Relaxed surfaces of K2ZnV2O7 (C2/c)

Miller indices refer to the conventional cell with roughly a = 8.8 Å, b = 11.2 Å, c = 8.8 Å, beta = 111.3°. A slab's termination, or an adsorbate's site, needn't be the most stable one. Unless it was free, the lattice is the bulk crystal's, which may come from another functional.

A (010) slab (8 K, 28 O, 8 V and 4 Zn atoms), relaxed in r2SCAN+U:
48
Lattice="8.7897 0 0 -3.394 8.1736 0 0 0 25.7236" pbc="T T F"
K 5.07 4.347 8.193
K -1.371 7.914 8.193
O 3.546 2.043 8.936
O 2.312 4.559 8.964
O -1.288 5.268 8.982
O 4.987 6.993 8.982
O 1.387 7.702 8.964
O 6.334 1.919 9.051
O 0.759 2.168 9.051
V 4.941 1.105 9.598
V 2.151 2.981 9.598
Zn 1.849 6.13 9.975
Zn -0.848 2.043 10.117
V -1.155 5.21 10.62
V 4.854 7.05 10.62
O 0.288 5.964 11.148
O 3.41 6.296 11.148
O 8.298 0.474 11.21
O 4.871 1.088 11.244
O 2.222 2.999 11.244
O -1.205 3.613 11.21
O -2.545 6.13 11.312
K 2.485 0.144 12.482
K 4.607 3.943 12.482
K 0.788 4.231 13.242
K 2.91 8.03 13.242
O -0.848 2.043 14.411
O 6.601 4.56 14.513
O 3.174 5.175 14.479
O 0.525 7.086 14.479
O -2.902 7.7 14.513
O 1.985 1.877 14.575
O 5.107 2.21 14.575
V 0.542 1.124 15.104
V 6.551 2.963 15.104
Zn -2.545 6.13 15.607
Zn 3.546 2.043 15.748
V 3.244 5.192 16.125
V 0.454 7.068 16.125
O 0.409 1.181 16.742
O 6.684 2.906 16.742
O 4.637 6.006 16.673
O -0.938 6.255 16.673
O 4.009 0.472 16.76
O 3.084 3.615 16.76
O 1.849 6.13 16.788
K 6.767 0.26 17.531
K 0.326 3.827 17.531

A (130) slab (16 K, 56 O, 16 V and 8 Zn atoms), relaxed in r2SCAN+U:
96
Lattice="8.8502 0 0 -3.794 13.3609 0 0 0 30.101" pbc="T T F"
K 2.544 1.851 7.737
O 2.857 4.438 7.765
O 0.048 2.421 8.488
O 5.249 2.237 8.77
V 2.711 5.074 9.263
O 2.251 6.668 9.261
Zn 5.643 3.899 9.624
O 3.685 0.117 9.689
O 2.723 13.266 9.824
V -0.065 3.187 9.911
K 1.751 10.651 9.948
V 5.222 1.008 9.961
O 7.427 4.288 10.003
O -2.834 12.782 10.069
O 1.43 4.129 10.197
O 4.216 4.947 10.166
K -0.021 6.697 10.615
Zn 8.19 0.17 10.768
V -1.306 12.645 10.774
O -0.815 11.006 10.932
O 4.145 10.191 11.139
O -0.21 2.029 11.172
K 4.02 7.474 11.178
O 5.24 1.73 11.452
O 1.488 8.626 11.899
O -1.815 8.175 12.204
O 2.528 0.018 12.253
K 2.634 2.794 12.305
Zn -1.424 10.065 12.514
O 3.951 12.606 12.458
V 4.264 10.928 12.599
K 7.064 3.174 13.061
O 5.42 6.07 13.143
O -0.587 5.9 13.192
O 2.642 5.523 13.335
O 5.792 10.707 13.326
V -1.903 6.98 13.417
V 1.495 9.242 13.431
O 0.138 10.243 13.682
O 2.99 10.215 13.672
K 1.42 12.972 13.671
V 4.132 5.303 14.136
O 4.455 3.622 14.229
Zn 1.04 6.149 14.225
K 0.777 0.039 14.354
O 0.927 2.853 14.466
O 1.488 8.001 14.609
O -1.894 7.614 14.935
O 6.95 1.22 15.166
O 3.568 0.833 15.492
O 4.129 5.981 15.635
K 4.279 8.794 15.747
Zn 4.017 2.684 15.876
O 0.601 5.211 15.872
V 0.924 3.53 15.965
K -0.158 9.222 16.43
O -1.728 11.98 16.429
O 1.124 11.952 16.419
V 6.96 1.853 16.684
V -0.233 12.952 16.67
O 2.414 3.31 16.766
O 4.32 11.488 16.775
O 5.643 2.934 16.909
O -0.364 2.763 16.958
K 6.842 5.659 17.04
V -3.002 11.266 17.502
O -2.689 9.588 17.643
Zn 2.686 12.13 17.587
K 2.423 6.04 17.796
O 2.528 8.816 17.849
O 6.872 0.658 17.897
O 3.569 0.208 18.202
O -0.184 7.103 18.649
K 1.036 1.359 18.923
O 5.266 6.805 18.929
O -2.883 12.003 18.962
O 2.077 11.189 19.169
Zn 5.717 8.664 19.333
V 2.569 9.549 19.327
K 5.077 2.137 19.486
O 0.84 3.887 19.935
O 3.626 4.704 19.904
O 4.096 9.412 20.032
O 6.479 4.546 20.098
V -0.165 7.826 20.14
V 5.121 5.646 20.19
K -0.489 11.543 20.153
O -1.461 8.929 20.277
O 1.371 8.716 20.412
Zn -0.587 4.935 20.477
O 2.805 2.165 20.84
V 2.345 3.759 20.838
O -0.193 6.597 21.331
O 5.008 6.412 21.613
O 2.199 4.395 22.336
K 2.513 6.982 22.364

A (110) slab (8 K, 28 O, 8 V and 4 Zn atoms), relaxed in r2SCAN+U with the first 20 atoms held:
48
Lattice="7.0399 0 0 -2.1188 8.5929 0 0 0 28.2176" pbc="T T F"
O 2.482 2.891 11.819
O -1.228 6.989 11.862
O 3.338 0.196 12.003
Zn 0.638 6.994 12.416
K 6.146 0.697 12.455
O -0.134 3.711 12.481
V 2.856 1.538 12.943
K 4.433 4.832 12.951
O 1.538 1.193 13.864
O 4.182 2.03 13.906
O 0.739 6.563 14.311
O 3.383 7.4 14.354
K 0.488 3.761 15.267
V 2.065 7.055 15.275
O 5.055 4.882 15.736
Zn 4.283 1.599 15.802
K -1.224 7.896 15.763
O 1.583 8.397 16.214
O 6.149 1.604 16.356
O 2.439 5.702 16.398
O 4.567 0.016 7.774
O -0.043 1.295 7.803
V 5.732 0.75 8.678
K 2.395 1.271 8.857
K 2.166 6.187 8.905
O -0.241 7.201 9.33
O 4.973 2.054 9.6
Zn 5.787 3.7 9.661
O 0.651 3.829 9.828
O 4.818 5.29 9.846
O 4.183 8.077 9.897
V -1.59 6.879 10.192
V 1.139 4.013 11.467
O 1.745 5.595 11.658
O 3.176 2.998 16.56
V 3.782 4.58 16.751
V 6.511 1.714 18.026
O 0.738 0.516 18.32
O 0.103 3.303 18.372
O 4.27 4.764 18.389
Zn -0.866 4.893 18.557
O -0.052 6.539 18.617
O 5.162 1.392 18.887
K 2.756 2.406 19.313
K 2.526 7.321 19.361
V -0.811 7.842 19.54
O 4.964 7.298 20.415
O 0.354 8.576 20.444

A (021) slab (12 K, 42 O, 12 V and 6 Zn atoms), relaxed in r2SCAN+U with the first 32 atoms held:
72
Lattice="8.7897 0 0 1.0009 9.8515 0 0 0 30.0135" pbc="T T F"
O 4.886 4.829 12.009
O 2.226 9.02 12.033
O 7.583 9.529 12.343
K 2.44 3.43 12.464
K 6.35 2.71 12.987
O 2.207 6.462 13.108
O 3.904 1.312 13.442
O 7.565 6.972 13.418
V 7.638 8.649 13.731
O 0.472 1.791 13.797
Zn 1.849 9.748 13.782
K 4.653 6.568 14.575
O 9.064 8.972 14.621
V 3.849 0.357 14.781
O 6.244 9.074 14.784
O 3.425 9.263 14.817
V 0.546 2.713 15.232
O 1.971 3.659 15.196
O 7.941 3.848 15.23
O 5.122 3.95 15.392
K 0.743 6.354 15.438
O 3.923 1.28 16.216
Zn 3.546 3.174 16.231
V 6.547 4.273 16.282
O 0.491 1.759 16.571
O 6.621 5.95 16.596
O 3.189 6.459 16.906
K 6.834 0.36 17.027
K 2.956 9.492 17.55
O 6.602 3.392 17.671
O 3.17 3.901 17.981
O 9.3 8.093 18.005
O 2.47 2.736 7.837
K 2.189 5.337 8.259
O 1.959 0.25 8.929
O 8.506 4.603 8.937
V 2.331 1.833 9.196
O 4.794 4.83 9.25
Zn 5.206 3.027 9.634
O 6.956 2.471 9.947
K 8.259 0.006 10.14
V 8.337 3.536 10.145
O 3.806 1.936 10.169
O 1.001 2.516 10.268
O 3.46 6.871 10.631
V 4.897 5.8 10.667
O 6.256 6.814 10.682
O 9.444 7.083 10.871
K 4.952 9.339 11.034
O 8.17 4.362 11.638
Zn 7.859 6.264 11.628
V 2.103 7.338 11.719
V 3.293 5.583 18.295
Zn 6.326 6.658 18.386
O 6.016 8.559 18.376
K 0.444 3.583 18.98
O 4.742 5.838 19.142
O 7.929 6.107 19.332
V 9.288 7.122 19.347
O 1.936 6.051 19.383
O 3.394 0.554 19.746
O 0.589 1.134 19.845
K 4.925 3.064 19.874
V 5.848 9.386 19.868
O 6.228 0.6 20.067
Zn 7.979 0.043 20.38
V 2.064 1.237 20.818
O 9.392 8.092 20.763
O 2.436 2.82 21.084
O 5.679 8.319 21.076
K 3.207 7.584 21.754
O 1.925 0.334 22.176
